Relaxed structures: R-3m B6O(0001) on P2/c InNbO4(010)

2 cells of B6O(0001) on 2 of InNbO4(010), with [11-20] along [001]; the film is strained by +4.3% and −4.3% in the plane and +0.3% along its normal. The learned potential PET-MAD placed the film on the substrate, for up to three pairs of terminations. DFT then relaxed up to 6 Å on each side of the interface, with the rest of the substrate held and the rest of the film rigid, and the same atoms of each slab alone.

The strained slab of R-3m B6O(0001) alone (96 B and 16 O atoms), relaxed in r2SCAN+rVV10:
112
Lattice="0.092 5.1455 0 -9.6984 0 0 0 0 28" pbc="T T F"
B -6.182 0.466 6.567
B -1.298 1.364 6.566
B -2.725 2.216 6.557
B -1.287 3.039 6.567
B -6.101 3.936 6.566
B -7.528 4.788 6.557
O -8.3 2.222 7.32
O -3.405 4.796 7.32
B -2.635 0.827 7.536
B -7.494 1.022 7.543
B -0.099 2.201 7.518
B -7.438 3.398 7.535
B -2.599 3.596 7.543
B -4.902 4.773 7.518
B -0.94 0.816 8.192
B -5.798 1.016 8.191
B -3.443 2.212 8.178
B -5.742 3.388 8.192
B -0.902 3.59 8.191
B -8.247 4.784 8.178
O -4.937 2.19 8.45
O -0.041 4.764 8.45
B -7.175 0.508 9.24
B -2.302 1.336 9.241
B -2.28 3.082 9.24
B -7.105 3.908 9.241
B -0.731 2.202 9.251
B -5.534 4.774 9.251
B -2.941 0.516 10.573
B -7.768 1.335 10.579
B -9.321 2.218 10.557
B -7.745 3.089 10.573
B -2.873 3.908 10.579
B -4.426 4.791 10.557
O -5.114 2.227 11.398
O -0.219 4.799 11.398
B -9.149 0.842 11.623
B -4.3 1.017 11.624
B -6.616 2.213 11.624
B -4.254 3.415 11.623
B -9.103 3.59 11.624
B -1.72 4.785 11.624
B -7.451 0.837 12.277
B -2.602 1.012 12.277
B -0.236 2.215 12.272
B -2.555 3.41 12.277
B -7.405 3.585 12.277
B -5.04 4.788 12.272
O -1.739 2.201 12.501
O -6.543 4.773 12.501
B -3.975 0.514 13.327
B -8.804 1.339 13.329
B -7.219 2.208 13.345
B -8.778 3.087 13.327
B -3.909 3.912 13.329
B -2.324 4.781 13.345
B -9.41 0.515 14.668
B -4.541 1.34 14.673
B -6.1 2.219 14.655
B -4.515 3.088 14.668
B -9.344 3.913 14.673
B -1.205 4.791 14.655
O -1.881 2.227 15.499
O -6.684 4.799 15.499
B -5.916 0.842 15.723
B -1.067 1.017 15.725
B -3.383 2.213 15.725
B -1.021 3.415 15.723
B -5.871 3.59 15.725
B -8.186 4.785 15.725
B -4.218 0.837 16.378
B -9.067 1.012 16.377
B -6.702 2.215 16.372
B -9.021 3.41 16.378
B -4.172 3.585 16.377
B -1.807 4.788 16.372
O -8.205 2.201 16.601
O -3.31 4.773 16.601
B -0.742 0.514 17.427
B -5.571 1.339 17.429
B -3.987 2.208 17.446
B -5.546 3.087 17.427
B -0.676 3.912 17.429
B -8.79 4.781 17.446
B -6.211 0.517 18.748
B -2.878 2.226 18.733
B -1.315 3.09 18.748
B -7.681 4.799 18.733
B -1.336 1.349 18.75
B -6.14 3.922 18.75
O -8.382 2.237 19.489
O -3.486 4.809 19.489
B -2.726 0.834 19.773
B -7.581 1.045 19.767
B -0.166 2.218 19.791
B -7.53 3.407 19.773
B -2.686 3.618 19.767
B -4.969 4.791 19.791
B -1.004 0.826 20.433
B -5.86 1.04 20.439
B -5.808 3.399 20.433
B -0.965 3.613 20.439
B -3.524 2.227 20.452
B -8.327 4.799 20.452
O -5.008 2.208 20.656
O -0.112 4.781 20.656
B -7.205 0.473 21.383
B -2.321 1.409 21.385
B -0.913 2.215 21.411
B -2.309 3.046 21.383
B -7.124 3.981 21.385
B -5.716 4.788 21.411
